Relaxed crystal structures

AlReO4 (Cmmm), relaxed in r2SCAN:
{"group": "Cmmm", "cell": {"a": 6.315, "b": 6.726, "c": 5.532}, "sites": [["Al", "2a", 0, 0, 0], ["Al", "2d", 0, 0, 0.5], ["Re", "4l", 0, 0.5, 0.2767], ["O", "4i", 0, 0.3053, 0], ["O", "4j", 0, 0.274, 0.5], ["O", "8o", 0.1974, 0, 0.252]]}

AlReO4 (I-4m2), relaxed in r2SCAN:
{"group": "I-4m2", "cell": {"a": 3.751, "c": 9.458}, "sites": [["Re", "2a", 0, 0, 0], ["Al", "2c", 0, 0.5, 0.25], ["O", "4e", 0, 0, 0.2089], ["O", "4f", 0, 0.5, 0.0476]]}

Al2Re2O9 (Cmc21), relaxed in r2SCAN:
{"group": "Cmc2_1", "cell": {"a": 24.601, "b": 5.377, "c": 5.157}, "sites": [["Al", "8b", 0.2185, 0.1615, 0.284], ["Re", "8b", 0.0759, 0.2501, 0.2331], ["O", "8b", 0.238, 0.1197, 0.619], ["O", "8b", 0.1531, 0.2378, 0.2329], ["O", "8b", 0.0744, 0.0131, 0.4972], ["O", "8b", 0.0777, 0.513, 0.4692], ["O", "4a", 0, 0.2596, 0.2326]]}

Al4W3Re2O21 (Pc), relaxed in r2SCAN:
{"group": "Pc", "cell": {"a": 28.36, "b": 5.385, "c": 5.191, "beta": 90.1}, "sites": [["Re", "2a", 0, 0.2506, 0.233], ["Re", "2a", 0.566, 0.7503, 0.2296], ["W", "2a", 0.1328, 0.2434, 0.182], ["W", "2a", 0.8672, 0.2433, 0.18], ["W", "2a", 0.4332, 0.7437, 0.1839], ["Al", "2a", 0.2559, 0.1612, 0.2775], ["Al", "2a", 0.744, 0.1612, 0.2727], ["Al", "2a", 0.31, 0.6607, 0.2782], ["Al", "2a", 0.69, 0.6606, 0.2726], ["O", "2a", 0.2727, 0.1197, 0.6119], ["O", "2a", 0.727, 0.1192, 0.6063], ["O", "2a", 0.2937, 0.6204, 0.6124], ["O", "2a", 0.7064, 0.6197, 0.6069], ["O", "2a", 0.1994, 0.2412, 0.2221], ["O", "2a", 0.8005, 0.2401, 0.219], ["O", "2a", 0.367, 0.7343, 0.2248], ["O", "2a", 0.6328, 0.7344, 0.2261], ["O", "2a", 0.0662, 0.2521, 0.22], ["O", "2a", 0.9338, 0.253, 0.2189], ["O", "2a", 0.5002, 0.7637, 0.2211], ["O", "2a", -0.0001, 1.0127, 0.4915], ["O", "2a", 0, 0.5092, 0.4681], ["O", "2a", 0.1316, 0.0492, 0.5139], ["O", "2a", 0.1332, 0.5492, 0.4119], ["O", "2a", 0.8685, 0.0492, 0.5118], ["O", "2a", 0.8666, 0.5492, 0.4099], ["O", "2a", 0.4361, 0.5484, 0.5153], ["O", "2a", 0.432, 0.0493, 0.4136], ["O", "2a", 0.5643, 0.5073, 0.4853], ["O", "2a", 0.568, 0.0056, 0.4716]]}

NaAl4W3Re4O27 (Pmc21), relaxed in r2SCAN:
{"group": "Pmc2_1", "cell": {"a": 35.853, "b": 5.383, "c": 5.229}, "sites": [["Na", "2a", 0, 0.7489, 0.2268], ["Re", "4c", 0.0547, 0.2503, 0.2249], ["Re", "4c", 0.1585, 0.2502, 0.2299], ["W", "4c", 0.2633, 0.2437, 0.1824], ["W", "2b", 0.5, 0.7431, 0.1741], ["Al", "4c", 0.3606, 0.1609, 0.2787], ["Al", "4c", 0.4031, 0.6618, 0.2791], ["O", "2a", 0, 0.2595, 0.2244], ["O", "4c", 0.1057, 0.2426, 0.2266], ["O", "4c", 0.2107, 0.2595, 0.222], ["O", "4c", 0.3157, 0.2383, 0.2255], ["O", "4c", 0.3735, 0.1197, 0.612], ["O", "4c", 0.3903, 0.6194, 0.6125], ["O", "4c", 0.4477, 0.7466, 0.2257], ["O", "4c", 0.0518, 0.0253, 0.5016], ["O", "4c", 0.0536, 0.5254, 0.4485], ["O", "4c", 0.159, 0.0062, 0.4846], ["O", "4c", 0.1573, 0.5048, 0.4731], ["O", "4c", 0.2617, 0.0468, 0.5134], ["O", "4c", 0.2641, 0.5479, 0.416], ["O", "2b", 0.5, 0.5485, 0.5123], ["O", "2b", 0.5, 0.0526, 0.407]]}

NaAl4Mo3Re4O27 (Pmc21), relaxed in r2SCAN:
{"group": "Pmc2_1", "cell": {"a": 35.678, "b": 5.396, "c": 5.231}, "sites": [["Na", "2a", 0, 0.7489, 0.2262], ["Re", "4c", 0.0549, 0.2503, 0.2242], ["Re", "4c", 0.1593, 0.2503, 0.2319], ["Mo", "4c", 0.2639, 0.2404, 0.1611], ["Mo", "2b", 0.5, 0.74, 0.1538], ["Al", "4c", 0.3609, 0.1609, 0.2821], ["Al", "4c", 0.4035, 0.6618, 0.2825], ["O", "2a", 0, 0.2615, 0.2238], ["O", "4c", 0.1061, 0.2409, 0.2266], ["O", "4c", 0.2115, 0.2618, 0.2205], ["O", "4c", 0.3161, 0.2418, 0.2244], ["O", "4c", 0.3736, 0.1203, 0.6159], ["O", "4c", 0.3909, 0.6198, 0.6165], ["O", "4c", 0.4481, 0.7507, 0.2251], ["O", "4c", 0.0518, 0.0227, 0.4984], ["O", "4c", 0.0541, 0.5228, 0.4505], ["O", "4c", 0.1599, 0.006, 0.4854], ["O", "4c", 0.1578, 0.5038, 0.4751], ["O", "4c", 0.2622, 0.0509, 0.5146], ["O", "4c", 0.2646, 0.5616, 0.3984], ["O", "2b", 0.5, 0.5523, 0.514], ["O", "2b", 0.5, 0.0666, 0.3892]]}

NaAl4W3Re4O27 (P21), relaxed in r2SCAN:
{"group": "P2_1", "cell": {"a": 36.048, "b": 5.22, "c": 5.368, "beta": 90.01}, "sites": [["Na", "2a", 0.4461, 0.2364, 0.2494], ["Re", "2a", 0.052, 0.2302, 0.2501], ["Re", "2a", 0.948, 0.2302, 0.25], ["Re", "2a", 0.1557, 0.2283, 0.2503], ["Re", "2a", 0.8443, 0.2283, 0.25], ["W", "2a", 0.3929, 0.2345, 0.7495], ["W", "2a", 0.6072, 0.2347, 0.7498], ["W", "2a", 0.4999, 0.2355, 0.7505], ["Al", "2a", 0.2531, 0.2767, 0.1616], ["Al", "2a", 0.747, 0.2768, 0.161], ["Al", "2a", 0.2955, 0.2778, 0.6618], ["Al", "2a", 0.7046, 0.2776, 0.6611], ["O", "2a", 0, 0.2299, 0.2455], ["O", "2a", 0.1042, 0.2294, 0.2556], ["O", "2a", 0.8958, 0.2293, 0.2554], ["O", "2a", 0.2087, 0.2279, 0.2409], ["O", "2a", 0.7913, 0.2282, 0.2406], ["O", "2a", 0.2667, 0.6091, 0.1185], ["O", "2a", 0.7332, 0.6091, 0.1179], ["O", "2a", 0.2828, 0.6109, 0.6195], ["O", "2a", 0.7172, 0.6108, 0.6188], ["O", "2a", 0.3407, 0.2375, 0.738], ["O", "2a", 0.6594, 0.2363, 0.7375], ["O", "2a", 0.4467, 0.2339, 0.7534], ["O", "2a", 0.5532, 0.2361, 0.7534], ["O", "2a", 0.0526, 0.4803, 0.0004], ["O", "2a", 0.9474, 0.4803, 0.0003], ["O", "2a", 0.0517, 0.4798, 0.5002], ["O", "2a", 0.9483, 0.4798, 0.5001], ["O", "2a", 0.1553, 0.479, 0.0004], ["O", "2a", 0.8447, 0.479, 0.0001], ["O", "2a", 0.1568, 0.4782, 0.5006], ["O", "2a", 0.8432, 0.4782, 0.5003], ["O", "2a", 0.395, 0.5269, 0.5395], ["O", "2a", 0.6049, 0.5315, 0.5447], ["O", "2a", 0.3938, 0.4393, 0.0439], ["O", "2a", 0.6068, 0.4434, 0.0401], ["O", "2a", 0.5004, 0.5346, 0.5472], ["O", "2a", 0.4994, 0.4357, 0.0477]]}

NaAl4W3Re4O27 (Pc), relaxed in r2SCAN:
{"group": "Pc", "cell": {"a": 36.01, "b": 5.373, "c": 5.225, "beta": 89.93}, "sites": [["Na", "2a", 0.791, 0.7465, 0.2346], ["W", "2a", 0.736, 0.2502, 0.229], ["W", "2a", 0.8472, 0.2498, 0.231], ["W", "2a", 0.4993, 0.7429, 0.1757], ["Re", "2a", 0.952, 0.2499, 0.2321], ["Re", "2a", 0.0555, 0.25, 0.231], ["Re", "2a", 0.1595, 0.25, 0.2306], ["Re", "2a", 0.2631, 0.2502, 0.2274], ["Al", "2a", 0.3604, 0.1615, 0.2778], ["Al", "2a", 0.6383, 0.1605, 0.2811], ["Al", "2a", 0.4028, 0.6623, 0.2784], ["Al", "2a", 0.5959, 0.6617, 0.281], ["O", "2a", 0.6837, 0.2316, 0.2371], ["O", "2a", 0.7887, 0.2657, 0.2294], ["O", "2a", 0.8965, 0.2421, 0.2324], ["O", "2a", 0.0036, 0.2541, 0.2315], ["O", "2a", 0.107, 0.2466, 0.2306], ["O", "2a", 0.2119, 0.2544, 0.2291], ["O", "2a", 0.3161, 0.2428, 0.227], ["O", "2a", 0.3737, 0.1188, 0.6106], ["O", "2a", 0.6258, 0.12, 0.6145], ["O", "2a", 0.3905, 0.6196, 0.6122], ["O", "2a", 0.6094, 0.6187, 0.6136], ["O", "2a", 0.4476, 0.746, 0.2269], ["O", "2a", 0.5518, 0.7467, 0.2262], ["O", "2a", 0.739, 0.0458, 0.5291], ["O", "2a", 0.7354, 0.5475, 0.4313], ["O", "2a", 0.8405, 0.0396, 0.5224], ["O", "2a", 0.843, 0.5404, 0.4386], ["O", "2a", 0.9512, 0.003, 0.4851], ["O", "2a", 0.9502, 0.503, 0.479], ["O", "2a", 0.0549, 0.0001, 0.4812], ["O", "2a", 0.0557, 0.5001, 0.4809], ["O", "2a", 0.1599, 0, 0.4804], ["O", "2a", 0.1592, 0.4999, 0.4805], ["O", "2a", 0.263, 0.0002, 0.4782], ["O", "2a", 0.2642, 0.5005, 0.4774], ["O", "2a", 0.4997, 0.5496, 0.5145], ["O", "2a", 0.4997, 0.0532, 0.4075]]}
